Relaxed structures from a DFT study of N2H4 adsorbed on TiN(111), with a full layer of O in the places of the next N, and H on one O in three

They can include metastable forms and reference structures, such as a clean host or a free molecule. Learned potentials proposed many of the starting structures, and made any amorphous part.

A slab (H8N38O24Ti48), relaxed in r2SCAN+rVV10 with the first 48 atoms held:
118
Lattice="10.3475 0 0 -5.1737 8.9612 0 0 0 27" pbc="T T F"
O 1.725 0 5
O 6.898 0 5
O -0.862 1.494 5
O 4.311 1.494 5
O 1.725 2.987 5
O 6.898 2.987 5
O -0.862 4.481 5
O 4.311 4.481 5
O -3.449 5.974 5
O 1.725 5.974 5
O -0.862 7.468 5
O 4.311 7.468 5
Ti 3.449 0 5.95
Ti 8.623 0 5.95
Ti 0.862 1.494 5.95
Ti 6.036 1.494 5.95
Ti -1.725 2.987 5.95
Ti 3.449 2.987 5.95
Ti 0.862 4.481 5.95
Ti 6.036 4.481 5.95
Ti -1.725 5.974 5.95
Ti 3.449 5.974 5.95
Ti -4.311 7.468 5.95
Ti 0.862 7.468 5.95
N 0 0 7.17
N 5.174 0 7.17
N 2.587 1.494 7.17
N 7.761 1.494 7.17
N 0 2.987 7.17
N 5.174 2.987 7.17
N -2.587 4.481 7.17
N 2.587 4.481 7.17
N 0 5.974 7.17
N 5.174 5.974 7.17
N -2.587 7.468 7.17
N 2.587 7.468 7.17
Ti 1.725 0 8.389
Ti 6.898 0 8.389
Ti -0.862 1.494 8.389
Ti 4.311 1.494 8.389
Ti 1.725 2.987 8.389
Ti 6.898 2.987 8.389
Ti -0.862 4.481 8.389
Ti 4.311 4.481 8.389
Ti -3.449 5.974 8.389
Ti 1.725 5.974 8.389
Ti -0.862 7.468 8.389
Ti 4.311 7.468 8.389
N 0.86 1.498 9.617
N 6.035 1.497 9.614
N -1.721 2.988 9.615
N 3.452 2.987 9.614
N 0.861 4.476 9.616
N 6.034 4.478 9.612
N -1.725 5.98 9.615
N 3.448 5.978 9.616
N -4.307 7.47 9.615
N 0.867 7.467 9.616
N -1.726 8.958 9.615
N 3.446 8.957 9.615
Ti 2.585 1.494 10.838
Ti 7.762 1.492 10.838
Ti -2.584 4.484 10.835
Ti 2.587 4.48 10.839
Ti -0.001 5.973 10.841
Ti 5.176 5.976 10.836
Ti 0.003 8.96 10.837
Ti 5.173 8.96 10.842
Ti -0.005 2.989 10.856
Ti 5.173 2.989 10.855
Ti -2.586 7.471 10.859
Ti 2.589 7.467 10.858
N -0.857 1.502 12.07
N 4.313 1.503 12.066
N 1.72 2.987 12.074
N 6.891 2.983 12.057
N -0.855 4.47 12.071
N 4.31 4.47 12.062
N -3.444 5.984 12.068
N 1.728 5.984 12.069
N -0.876 7.465 12.071
N 4.297 7.47 12.072
N -3.444 8.948 12.07
N 1.729 8.953 12.073
Ti 0.904 1.422 13.247
Ti 8.542 2.988 13.245
Ti 6.06 4.526 13.228
Ti 3.49 5.905 13.246
Ti 3.49 0.071 13.252
Ti 8.656 0.078 13.261
Ti 6.058 1.444 13.259
Ti 3.396 2.987 13.282
Ti 0.906 4.552 13.255
Ti -1.691 5.896 13.253
Ti 0.778 7.47 13.251
Ti 5.952 7.466 13.251
O 2.582 1.489 14.273
O 7.751 1.502 14.287
O 5.173 2.985 14.342
O 2.585 4.479 14.275
O 7.749 4.471 14.291
O -0.004 5.97 14.274
O 5.174 5.964 14.285
O -0.002 8.958 14.273
O 5.17 8.958 14.275
O 0.002 2.983 14.383
O -2.589 7.466 14.385
O 2.583 7.463 14.384
H 0.041 2.972 15.344
H 2.575 7.444 15.346
H -2.573 7.498 15.346
H 5.459 3.089 15.376
H 5.449 5.243 16.205
H 7.12 3.439 16.261
N 6.161 3.438 16.609
N 5.727 4.736 17.046
H 6.07 2.785 17.376
H 6.518 5.235 17.441

A slab (H8N38O24Ti48), relaxed in r2SCAN+rVV10 with the first 48 atoms held:
118
Lattice="10.3475 0 0 -5.1737 8.9612 0 0 0 27" pbc="T T F"
O 1.725 0 5
O 6.898 0 5
O -0.862 1.494 5
O 4.311 1.494 5
O 1.725 2.987 5
O 6.898 2.987 5
O -0.862 4.481 5
O 4.311 4.481 5
O -3.449 5.974 5
O 1.725 5.974 5
O -0.862 7.468 5
O 4.311 7.468 5
Ti 3.449 0 5.95
Ti 8.623 0 5.95
Ti 0.862 1.494 5.95
Ti 6.036 1.494 5.95
Ti -1.725 2.987 5.95
Ti 3.449 2.987 5.95
Ti 0.862 4.481 5.95
Ti 6.036 4.481 5.95
Ti -1.725 5.974 5.95
Ti 3.449 5.974 5.95
Ti -4.311 7.468 5.95
Ti 0.862 7.468 5.95
N 0 0 7.17
N 5.174 0 7.17
N 2.587 1.494 7.17
N 7.761 1.494 7.17
N 0 2.987 7.17
N 5.174 2.987 7.17
N -2.587 4.481 7.17
N 2.587 4.481 7.17
N 0 5.974 7.17
N 5.174 5.974 7.17
N -2.587 7.468 7.17
N 2.587 7.468 7.17
Ti 1.725 0 8.389
Ti 6.898 0 8.389
Ti -0.862 1.494 8.389
Ti 4.311 1.494 8.389
Ti 1.725 2.987 8.389
Ti 6.898 2.987 8.389
Ti -0.862 4.481 8.389
Ti 4.311 4.481 8.389
Ti -3.449 5.974 8.389
Ti 1.725 5.974 8.389
Ti -0.862 7.468 8.389
Ti 4.311 7.468 8.389
N 0.862 1.495 9.616
N 6.035 1.5 9.617
N -1.719 2.988 9.617
N 3.454 2.987 9.618
N 0.862 4.474 9.616
N 6.035 4.481 9.613
N -1.724 5.976 9.613
N 3.445 5.979 9.615
N -4.31 7.468 9.614
N 0.865 7.469 9.617
N -1.724 8.96 9.61
N 3.445 8.959 9.615
Ti 5.176 0.006 10.836
Ti 2.587 1.493 10.841
Ti 7.76 1.496 10.849
Ti 2.59 4.481 10.848
Ti 7.762 4.474 10.836
Ti 0.001 5.966 10.833
Ti 5.161 5.972 10.832
Ti 5.168 8.958 10.837
Ti 0.008 2.98 10.856
Ti 5.183 3.003 10.858
Ti -2.584 7.47 10.852
Ti 2.585 7.47 10.86
N -3.442 5.973 12.049
N 1.738 0.002 12.054
N -0.858 1.507 12.073
N 4.31 1.49 12.076
N 1.709 2.99 12.072
N 6.884 2.984 12.071
N -0.862 4.479 12.076
N 4.316 4.467 12.072
N 1.732 5.984 12.07
N -0.87 7.471 12.06
N 4.302 7.467 12.071
N 1.735 8.95 12.071
Ti 0.902 1.425 13.246
Ti 6.072 1.417 13.247
Ti 3.366 2.979 13.247
Ti 6.077 4.543 13.236
Ti 3.497 5.907 13.248
Ti 0.784 7.47 13.242
Ti 6.022 7.484 13.21
Ti 3.454 0.007 13.312
Ti 8.667 0.074 13.256
Ti 8.535 3.005 13.253
Ti 0.905 4.558 13.257
Ti -1.704 5.963 13.283
O 2.586 1.484 14.285
O 7.759 1.494 14.276
O -2.596 4.503 14.297
O 2.586 4.477 14.277
O -0.004 5.97 14.277
O 5.182 5.977 14.323
O -2.583 7.458 14.291
O 5.177 8.947 14.3
O -0.004 8.96 14.276
O -0.002 2.988 14.384
O 5.172 2.98 14.383
O 2.585 7.466 14.386
H 5.157 2.931 15.343
H -0.002 3 15.345
H 2.544 7.463 15.347
H -3.017 6.934 15.745
H 5.845 6.245 15.786
H -4.806 8.379 16.085
N -3.803 6.723 16.429
N -4.41 7.938 16.929
H -3.533 6.12 17.198
H -3.633 8.543 17.188

A slab (H8N38O24Ti48), relaxed in r2SCAN+rVV10 with the first 48 atoms held:
118
Lattice="10.3475 0 0 -5.1737 8.9612 0 0 0 27" pbc="T T F"
O 1.725 0 5
O 6.898 0 5
O -0.862 1.494 5
O 4.311 1.494 5
O 1.725 2.987 5
O 6.898 2.987 5
O -0.862 4.481 5
O 4.311 4.481 5
O -3.449 5.974 5
O 1.725 5.974 5
O -0.862 7.468 5
O 4.311 7.468 5
Ti 3.449 0 5.95
Ti 8.623 0 5.95
Ti 0.862 1.494 5.95
Ti 6.036 1.494 5.95
Ti -1.725 2.987 5.95
Ti 3.449 2.987 5.95
Ti 0.862 4.481 5.95
Ti 6.036 4.481 5.95
Ti -1.725 5.974 5.95
Ti 3.449 5.974 5.95
Ti -4.311 7.468 5.95
Ti 0.862 7.468 5.95
N 0 0 7.17
N 5.174 0 7.17
N 2.587 1.494 7.17
N 7.761 1.494 7.17
N 0 2.987 7.17
N 5.174 2.987 7.17
N -2.587 4.481 7.17
N 2.587 4.481 7.17
N 0 5.974 7.17
N 5.174 5.974 7.17
N -2.587 7.468 7.17
N 2.587 7.468 7.17
Ti 1.725 0 8.389
Ti 6.898 0 8.389
Ti -0.862 1.494 8.389
Ti 4.311 1.494 8.389
Ti 1.725 2.987 8.389
Ti 6.898 2.987 8.389
Ti -0.862 4.481 8.389
Ti 4.311 4.481 8.389
Ti -3.449 5.974 8.389
Ti 1.725 5.974 8.389
Ti -0.862 7.468 8.389
Ti 4.311 7.468 8.389
N 0.861 1.496 9.614
N 6.033 1.498 9.616
N -1.722 2.988 9.614
N 3.452 2.988 9.616
N 0.861 4.478 9.612
N 6.033 4.477 9.615
N -1.726 5.977 9.616
N 3.447 5.979 9.617
N -4.306 7.467 9.616
N 0.867 7.468 9.617
N -1.726 8.957 9.615
N 3.448 8.959 9.613
Ti 5.175 0 10.843
Ti 2.586 1.49 10.837
Ti 7.756 1.492 10.836
Ti 2.587 4.481 10.838
Ti 7.758 4.478 10.838
Ti 0 5.975 10.838
Ti 5.172 5.975 10.842
Ti 5.176 8.956 10.835
Ti 0.001 2.989 10.855
Ti 5.171 2.99 10.858
Ti -2.584 7.467 10.858
Ti 2.591 7.476 10.859
N -0.86 1.499 12.058
N 4.317 1.503 12.07
N 1.716 2.99 12.062
N 6.889 2.987 12.072
N -0.856 4.473 12.063
N 4.32 4.47 12.071
N -3.445 5.984 12.07
N 1.727 5.978 12.072
N -0.876 7.47 12.071
N 4.298 7.466 12.07
N 1.729 8.949 12.07
N -3.444 8.952 12.071
Ti 8.661 0.068 13.242
Ti 0.895 1.454 13.245
Ti 3.367 2.987 13.248
Ti -1.683 5.903 13.248
Ti 3.487 5.9 13.25
Ti 5.952 7.474 13.249
Ti 3.488 0.076 13.259
Ti 6.084 1.425 13.251
Ti 8.573 2.996 13.252
Ti 0.887 4.525 13.274
Ti 6.081 4.553 13.258
Ti 0.779 7.464 13.25
O -0.001 0.005 14.29
O 2.579 1.492 14.282
O 7.766 1.494 14.289
O -0.002 2.984 14.334
O 2.582 4.476 14.277
O 7.761 4.475 14.279
O -0.001 5.969 14.276
O 5.172 5.972 14.275
O -0.002 8.959 14.275
O 5.172 2.985 14.383
O -2.588 7.464 14.384
O 2.585 7.465 14.386
H 5.16 2.985 15.345
H -2.583 7.446 15.345
H 2.568 7.438 15.347
H -0.01 2.881 15.433
H 9.917 0.645 16.234
H 8.596 1.502 16.318
N -0.12 2.512 16.78
N 9.43 1.285 16.867
H 0.78 2.311 17.204
H -0.567 3.2 17.378

A slab (H8N38O24Ti48), relaxed in r2SCAN+rVV10 with the first 48 atoms held:
118
Lattice="10.3475 0 0 -5.1737 8.9612 0 0 0 27" pbc="T T F"
O 1.725 0 5
O 6.898 0 5
O -0.862 1.494 5
O 4.311 1.494 5
O 1.725 2.987 5
O 6.898 2.987 5
O -0.862 4.481 5
O 4.311 4.481 5
O -3.449 5.974 5
O 1.725 5.974 5
O -0.862 7.468 5
O 4.311 7.468 5
Ti 3.449 0 5.95
Ti 8.623 0 5.95
Ti 0.862 1.494 5.95
Ti 6.036 1.494 5.95
Ti -1.725 2.987 5.95
Ti 3.449 2.987 5.95
Ti 0.862 4.481 5.95
Ti 6.036 4.481 5.95
Ti -1.725 5.974 5.95
Ti 3.449 5.974 5.95
Ti -4.311 7.468 5.95
Ti 0.862 7.468 5.95
N 0 0 7.17
N 5.174 0 7.17
N 2.587 1.494 7.17
N 7.761 1.494 7.17
N 0 2.987 7.17
N 5.174 2.987 7.17
N -2.587 4.481 7.17
N 2.587 4.481 7.17
N 0 5.974 7.17
N 5.174 5.974 7.17
N -2.587 7.468 7.17
N 2.587 7.468 7.17
Ti 1.725 0 8.389
Ti 6.898 0 8.389
Ti -0.862 1.494 8.389
Ti 4.311 1.494 8.389
Ti 1.725 2.987 8.389
Ti 6.898 2.987 8.389
Ti -0.862 4.481 8.389
Ti 4.311 4.481 8.389
Ti -3.449 5.974 8.389
Ti 1.725 5.974 8.389
Ti -0.862 7.468 8.389
Ti 4.311 7.468 8.389
N 0.862 1.495 9.617
N 6.034 1.498 9.618
N -1.718 2.986 9.616
N 3.454 2.988 9.617
N 0.862 4.475 9.615
N 6.036 4.481 9.613
N -1.725 5.976 9.613
N 3.446 5.98 9.617
N -4.311 7.468 9.613
N 0.864 7.468 9.616
N -1.726 8.96 9.61
N 3.444 8.958 9.616
Ti 5.174 0.002 10.839
Ti 2.59 1.495 10.837
Ti 7.76 1.497 10.848
Ti 2.59 4.481 10.848
Ti 7.763 4.469 10.832
Ti 0 5.966 10.837
Ti 5.166 5.972 10.836
Ti 5.167 8.956 10.836
Ti 0.004 2.985 10.859
Ti 5.183 3.003 10.858
Ti -2.588 7.471 10.853
Ti 2.579 7.471 10.856
N -0.858 1.504 12.071
N 4.31 1.492 12.075
N 1.709 2.991 12.072
N 6.885 2.983 12.07
N -0.859 4.472 12.072
N 4.314 4.467 12.069
N -3.451 5.979 12.05
N 1.731 5.984 12.072
N -0.869 7.479 12.053
N 4.31 7.467 12.077
N 1.735 8.949 12.073
N -3.441 8.956 12.06
Ti 0.903 1.424 13.243
Ti 6.07 1.419 13.248
Ti 3.365 2.981 13.248
Ti 8.539 2.997 13.249
Ti 6.069 4.54 13.227
Ti 3.502 5.907 13.247
Ti -1.696 5.968 13.222
Ti 0.779 7.466 13.248
Ti 3.454 0.009 13.311
Ti 8.669 0.076 13.259
Ti 0.902 4.562 13.262
Ti 6.021 7.485 13.274
O 2.588 1.489 14.276
O 7.758 1.492 14.277
O -2.593 4.49 14.321
O 2.586 4.479 14.277
O -0.016 5.971 14.287
O 5.189 5.972 14.304
O -2.587 7.466 14.296
O -0.006 8.957 14.279
O 5.172 8.953 14.283
O 0 2.983 14.384
O 5.17 2.984 14.384
O 2.584 7.466 14.384
H 0.026 2.942 15.344
H 5.146 2.955 15.345
H 2.554 7.469 15.344
H -2.547 6.843 15.74
H -2.677 5.211 15.808
H 5.657 6.032 16.12
N -2.759 6.059 16.438
N 6.242 6.128 16.965
H -2.089 6 17.198
H 6.115 7.094 17.259

A slab (H8N38O24Ti48), relaxed in r2SCAN+rVV10 with the first 48 atoms held:
118
Lattice="10.3475 0 0 -5.1737 8.9612 0 0 0 27" pbc="T T F"
O 1.725 0 5
O 6.898 0 5
O -0.862 1.494 5
O 4.311 1.494 5
O 1.725 2.987 5
O 6.898 2.987 5
O -0.862 4.481 5
O 4.311 4.481 5
O -3.449 5.974 5
O 1.725 5.974 5
O -0.862 7.468 5
O 4.311 7.468 5
Ti 3.449 0 5.95
Ti 8.623 0 5.95
Ti 0.862 1.494 5.95
Ti 6.036 1.494 5.95
Ti -1.725 2.987 5.95
Ti 3.449 2.987 5.95
Ti 0.862 4.481 5.95
Ti 6.036 4.481 5.95
Ti -1.725 5.974 5.95
Ti 3.449 5.974 5.95
Ti -4.311 7.468 5.95
Ti 0.862 7.468 5.95
N 0 0 7.17
N 5.174 0 7.17
N 2.587 1.494 7.17
N 7.761 1.494 7.17
N 0 2.987 7.17
N 5.174 2.987 7.17
N -2.587 4.481 7.17
N 2.587 4.481 7.17
N 0 5.974 7.17
N 5.174 5.974 7.17
N -2.587 7.468 7.17
N 2.587 7.468 7.17
Ti 1.725 0 8.389
Ti 6.898 0 8.389
Ti -0.862 1.494 8.389
Ti 4.311 1.494 8.389
Ti 1.725 2.987 8.389
Ti 6.898 2.987 8.389
Ti -0.862 4.481 8.389
Ti 4.311 4.481 8.389
Ti -3.449 5.974 8.389
Ti 1.725 5.974 8.389
Ti -0.862 7.468 8.389
Ti 4.311 7.468 8.389
N 0.86 1.498 9.618
N 6.035 1.495 9.617
N -1.72 2.988 9.617
N 3.455 2.986 9.616
N 0.862 4.481 9.613
N 6.036 4.475 9.615
N -1.728 5.98 9.617
N 3.449 5.976 9.613
N -4.31 7.468 9.616
N 0.863 7.469 9.613
N -1.73 8.958 9.616
N 3.448 8.96 9.61
Ti 0 0.002 10.839
Ti 2.586 1.498 10.848
Ti 7.763 1.495 10.837
Ti -2.584 4.481 10.847
Ti 2.589 4.469 10.832
Ti -0.008 5.972 10.836
Ti 5.174 5.966 10.837
Ti -0.007 8.956 10.836
Ti 0.009 3.003 10.858
Ti 5.177 2.985 10.859
Ti -2.595 7.471 10.856
Ti 2.586 7.471 10.853
N 4.316 1.504 12.071
N 9.483 1.492 12.075
N 1.711 2.983 12.07
N 6.882 2.991 12.072
N -0.86 4.467 12.069
N 4.315 4.472 12.072
N -3.442 5.985 12.072
N 1.722 5.979 12.05
N -0.864 7.468 12.077
N 4.305 7.479 12.054
N -3.439 8.949 12.073
N 1.733 8.956 12.06
Ti 0.896 1.419 13.248
Ti 6.077 1.424 13.243
Ti 3.365 2.997 13.249
Ti 8.539 2.981 13.248
Ti 0.896 4.54 13.227
Ti -1.672 5.907 13.247
Ti 3.478 5.968 13.224
Ti 5.953 7.466 13.247
Ti 8.627 0.009 13.311
Ti 3.495 0.076 13.26
Ti 6.075 4.562 13.262
Ti 0.847 7.486 13.272
O 2.584 1.492 14.277
O 7.761 1.49 14.276
O 2.58 4.491 14.322
O 7.76 4.479 14.276
O 0.014 5.972 14.303
O 5.158 5.971 14.287
O 2.586 7.466 14.296
O -0.002 8.953 14.283
O 5.168 8.958 14.279
O -0.005 2.984 14.384
O 5.174 2.983 14.384
O -2.59 7.466 14.384
H 5.199 2.944 15.344
H -0.028 2.955 15.345
H -2.622 7.469 15.344
H 2.603 6.847 15.735
H 2.474 5.215 15.815
H 0.459 6.04 16.12
N 2.39 6.066 16.439
N 1.043 6.138 16.965
H 3.059 6.013 17.199
H 0.918 7.104 17.257

A slab (H8N38O24Ti48), relaxed in r2SCAN+rVV10 with the first 48 atoms held:
118
Lattice="10.3475 0 0 -5.1737 8.9612 0 0 0 27" pbc="T T F"
O 1.725 0 5
O 6.898 0 5
O -0.862 1.494 5
O 4.311 1.494 5
O 1.725 2.987 5
O 6.898 2.987 5
O -0.862 4.481 5
O 4.311 4.481 5
O -3.449 5.974 5
O 1.725 5.974 5
O -0.862 7.468 5
O 4.311 7.468 5
Ti 3.449 0 5.95
Ti 8.623 0 5.95
Ti 0.862 1.494 5.95
Ti 6.036 1.494 5.95
Ti -1.725 2.987 5.95
Ti 3.449 2.987 5.95
Ti 0.862 4.481 5.95
Ti 6.036 4.481 5.95
Ti -1.725 5.974 5.95
Ti 3.449 5.974 5.95
Ti -4.311 7.468 5.95
Ti 0.862 7.468 5.95
N 0 0 7.17
N 5.174 0 7.17
N 2.587 1.494 7.17
N 7.761 1.494 7.17
N 0 2.987 7.17
N 5.174 2.987 7.17
N -2.587 4.481 7.17
N 2.587 4.481 7.17
N 0 5.974 7.17
N 5.174 5.974 7.17
N -2.587 7.468 7.17
N 2.587 7.468 7.17
Ti 1.725 0 8.389
Ti 6.898 0 8.389
Ti -0.862 1.494 8.389
Ti 4.311 1.494 8.389
Ti 1.725 2.987 8.389
Ti 6.898 2.987 8.389
Ti -0.862 4.481 8.389
Ti 4.311 4.481 8.389
Ti -3.449 5.974 8.389
Ti 1.725 5.974 8.389
Ti -0.862 7.468 8.389
Ti 4.311 7.468 8.389
N 0.861 1.497 9.616
N 6.034 1.498 9.617
N -1.72 2.986 9.615
N 3.454 2.989 9.616
N 0.861 4.476 9.613
N 6.034 4.478 9.614
N -1.726 5.977 9.614
N 3.448 5.979 9.617
N -4.308 7.468 9.615
N 0.866 7.468 9.615
N -1.726 8.959 9.612
N 3.447 8.958 9.616
Ti 5.177 0.001 10.837
Ti 2.59 1.492 10.838
Ti 7.76 1.493 10.842
Ti -2.584 4.476 10.836
Ti 2.586 4.481 10.841
Ti 0.003 5.97 10.835
Ti 5.172 5.972 10.839
Ti 5.174 8.959 10.839
Ti 0 2.988 10.857
Ti 5.176 2.993 10.859
Ti -2.587 7.47 10.855
Ti 2.581 7.471 10.857
N -0.859 1.504 12.069
N 4.314 1.5 12.071
N 1.711 2.989 12.07
N 6.884 2.987 12.073
N -0.855 4.468 12.069
N 4.319 4.468 12.072
N -3.452 5.983 12.062
N 1.73 5.983 12.069
N -0.87 7.471 12.058
N 4.306 7.468 12.074
N -3.446 8.95 12.066
N 1.732 8.95 12.071
Ti 0.903 1.425 13.246
Ti 6.071 1.42 13.25
Ti -1.7 5.926 13.226
Ti 3.494 5.905 13.248
Ti 0.782 7.464 13.243
Ti 3.466 0.054 13.26
Ti 8.664 0.074 13.255
Ti 3.366 2.988 13.25
Ti 8.538 2.993 13.254
Ti 0.897 4.559 13.259
Ti 6.08 4.554 13.26
Ti 5.983 7.473 13.28
O 10.342 0 14.273
O 2.586 1.494 14.269
O 7.758 1.491 14.275
O -2.583 4.487 14.281
O 2.583 4.48 14.274
O -0.013 5.976 14.29
O 5.173 5.972 14.277
O -2.583 7.467 14.344
O -0.009 8.952 14.289
O -0.001 2.982 14.385
O 5.17 2.984 14.385
O 2.586 7.466 14.384
H 0.015 2.934 15.345
H 5.155 2.975 15.347
H 2.617 7.459 15.345
H -2.351 7.29 15.37
H -0.439 8.338 16.188
H -1.236 6.016 16.329
N -1.693 6.873 16.638
N -0.757 7.883 17.044
H -2.311 6.67 17.413
H 0.054 7.44 17.465

A slab (H8N38O24Ti48), relaxed in r2SCAN+rVV10 with the first 48 atoms held:
118
Lattice="10.3475 0 0 -5.1737 8.9612 0 0 0 27" pbc="T T F"
O 1.725 0 5
O 6.898 0 5
O -0.862 1.494 5
O 4.311 1.494 5
O 1.725 2.987 5
O 6.898 2.987 5
O -0.862 4.481 5
O 4.311 4.481 5
O -3.449 5.974 5
O 1.725 5.974 5
O -0.862 7.468 5
O 4.311 7.468 5
Ti 3.449 0 5.95
Ti 8.623 0 5.95
Ti 0.862 1.494 5.95
Ti 6.036 1.494 5.95
Ti -1.725 2.987 5.95
Ti 3.449 2.987 5.95
Ti 0.862 4.481 5.95
Ti 6.036 4.481 5.95
Ti -1.725 5.974 5.95
Ti 3.449 5.974 5.95
Ti -4.311 7.468 5.95
Ti 0.862 7.468 5.95
N 0 0 7.17
N 5.174 0 7.17
N 2.587 1.494 7.17
N 7.761 1.494 7.17
N 0 2.987 7.17
N 5.174 2.987 7.17
N -2.587 4.481 7.17
N 2.587 4.481 7.17
N 0 5.974 7.17
N 5.174 5.974 7.17
N -2.587 7.468 7.17
N 2.587 7.468 7.17
Ti 1.725 0 8.389
Ti 6.898 0 8.389
Ti -0.862 1.494 8.389
Ti 4.311 1.494 8.389
Ti 1.725 2.987 8.389
Ti 6.898 2.987 8.389
Ti -0.862 4.481 8.389
Ti 4.311 4.481 8.389
Ti -3.449 5.974 8.389
Ti 1.725 5.974 8.389
Ti -0.862 7.468 8.389
Ti 4.311 7.468 8.389
N 0.863 1.494 9.614
N 6.036 1.5 9.617
N -1.72 2.988 9.618
N 3.455 2.989 9.618
N 0.86 4.476 9.617
N 6.035 4.48 9.614
N -1.725 5.976 9.613
N 3.444 5.978 9.615
N -4.31 7.468 9.613
N 0.865 7.469 9.618
N -1.724 8.96 9.61
N 3.446 8.957 9.615
Ti 5.172 0.008 10.838
Ti 10.34 0.003 10.835
Ti 2.589 1.498 10.837
Ti 7.763 1.492 10.848
Ti 2.586 4.48 10.846
Ti 7.761 4.477 10.838
Ti 0 5.97 10.836
Ti 5.164 5.977 10.836
Ti 0.011 2.975 10.853
Ti 5.18 2.995 10.858
Ti -2.583 7.469 10.853
Ti 2.585 7.47 10.86
N -0.86 1.505 12.069
N 4.311 1.494 12.076
N 1.711 2.993 12.069
N 6.882 2.985 12.073
N -0.862 4.482 12.075
N 4.318 4.468 12.073
N -3.437 5.972 12.053
N 1.734 5.984 12.071
N -0.871 7.462 12.06
N 4.302 7.469 12.072
N -3.443 8.959 12.051
N 1.733 8.951 12.072
Ti 0.897 1.436 13.224
Ti 3.367 2.976 13.246
Ti 8.541 2.995 13.247
Ti 0.781 7.469 13.242
Ti 6.015 7.453 13.22
Ti 3.469 0.007 13.274
Ti 8.671 0.068 13.254
Ti 6.077 1.418 13.254
Ti 0.902 4.558 13.255
Ti 6.078 4.556 13.255
Ti 3.5 5.902 13.256
Ti -1.717 5.97 13.31
O 5.166 0 14.281
O 2.578 1.478 14.303
O 7.762 1.491 14.277
O -2.586 4.482 14.279
O 2.584 4.476 14.277
O -0.003 5.968 14.277
O 5.18 5.984 14.286
O -2.588 7.461 14.296
O -5.162 8.959 14.323
O -0.001 2.988 14.383
O 5.174 2.986 14.385
O 2.583 7.463 14.385
H -0.016 3.014 15.345
H 5.192 3.001 15.346
H 2.535 7.45 15.345
H -3.141 7.75 15.739
H -4.489 8.679 15.811
H 2.402 1.053 16.117
N -3.712 8.327 16.439
N 2.197 0.498 16.963
H -4.094 7.776 17.2
H 3.098 0.126 17.253

A slab (H8N38O24Ti48), relaxed in rev-vdW-DF2 with the first 48 atoms held:
118
Lattice="10.362 0 0 -5.181 8.9737 0 0 0 27.0378" pbc="T T F"
O 1.727 0 5.007
O 6.908 0 5.007
O -0.863 1.496 5.007
O 4.317 1.496 5.007
O 1.727 2.991 5.007
O 6.908 2.991 5.007
O -0.863 4.487 5.007
O 4.317 4.487 5.007
O -3.454 5.982 5.007
O 1.727 5.982 5.007
O -0.863 7.479 5.007
O 4.317 7.479 5.007
Ti 3.454 0 5.958
Ti 8.635 0 5.958
Ti 0.863 1.496 5.958
Ti 6.045 1.496 5.958
Ti -1.727 2.991 5.958
Ti 3.454 2.991 5.958
Ti 0.863 4.487 5.958
Ti 6.045 4.487 5.958
Ti -1.727 5.982 5.958
Ti 3.454 5.982 5.958
Ti -4.317 7.479 5.958
Ti 0.863 7.479 5.958
N 0 0 7.18
N 5.181 0 7.18
N 2.591 1.496 7.18
N 7.772 1.496 7.18
N 0 2.991 7.18
N 5.181 2.991 7.18
N -2.591 4.487 7.18
N 2.591 4.487 7.18
N 0 5.982 7.18
N 5.181 5.982 7.18
N -2.591 7.479 7.18
N 2.591 7.479 7.18
Ti 1.727 0 8.401
Ti 6.908 0 8.401
Ti -0.863 1.496 8.401
Ti 4.317 1.496 8.401
Ti 1.727 2.991 8.401
Ti 6.908 2.991 8.401
Ti -0.863 4.487 8.401
Ti 4.317 4.487 8.401
Ti -3.454 5.982 8.401
Ti 1.727 5.982 8.401
Ti -0.863 7.479 8.401
Ti 4.317 7.479 8.401
N 0.862 1.5 9.63
N 6.043 1.499 9.628
N -1.724 2.992 9.629
N 3.457 2.992 9.628
N 0.862 4.483 9.629
N 6.043 4.485 9.625
N -1.728 5.988 9.628
N 3.453 5.986 9.629
N -4.313 7.48 9.629
N 0.868 7.478 9.63
N -1.728 8.971 9.628
N 3.451 8.97 9.628
Ti 5.184 -0.001 10.852
Ti 10.361 -0.001 10.856
Ti 2.589 1.497 10.853
Ti 7.773 1.494 10.854
Ti -0.004 2.993 10.872
Ti 5.181 2.993 10.869
Ti -2.588 4.49 10.85
Ti 2.59 4.487 10.854
Ti -0.001 5.982 10.856
Ti 5.183 5.985 10.851
Ti -2.589 7.482 10.873
Ti 2.593 7.478 10.872
N -0.858 1.504 12.085
N 4.32 1.506 12.081
N 1.722 2.991 12.089
N 6.901 2.987 12.072
N -0.856 4.476 12.085
N 4.316 4.476 12.075
N -3.448 5.993 12.081
N 1.731 5.993 12.083
N -0.878 7.476 12.085
N 4.303 7.481 12.086
N -3.449 8.961 12.085
N 1.731 8.966 12.088
Ti 6.069 4.532 13.241
Ti 3.495 0.071 13.269
Ti 8.669 0.078 13.277
Ti 0.905 1.425 13.265
Ti 6.067 1.448 13.278
Ti 3.401 2.991 13.298
Ti 8.554 2.993 13.263
Ti 0.908 4.558 13.272
Ti -1.693 5.906 13.27
Ti 3.494 5.914 13.263
Ti 0.78 7.48 13.268
Ti 5.962 7.476 13.267
O 2.587 1.491 14.299
O 7.764 1.504 14.312
O 2.59 4.486 14.301
O 7.76 4.479 14.316
O -0.004 5.979 14.3
O 5.181 5.973 14.311
O -0.002 8.971 14.299
O 5.178 8.97 14.301
O 0.002 2.988 14.408
O 5.181 2.991 14.368
O -2.592 7.477 14.41
O 2.587 7.474 14.409
H 0.038 2.977 15.38
H 5.441 3.131 15.412
H -2.574 7.507 15.381
H 2.576 7.456 15.381
H 5.339 5.329 16.248
H 7.078 3.59 16.344
N 6.102 3.538 16.67
N 5.586 4.813 17.105
H 6.023 2.867 17.436
H 6.33 5.342 17.57
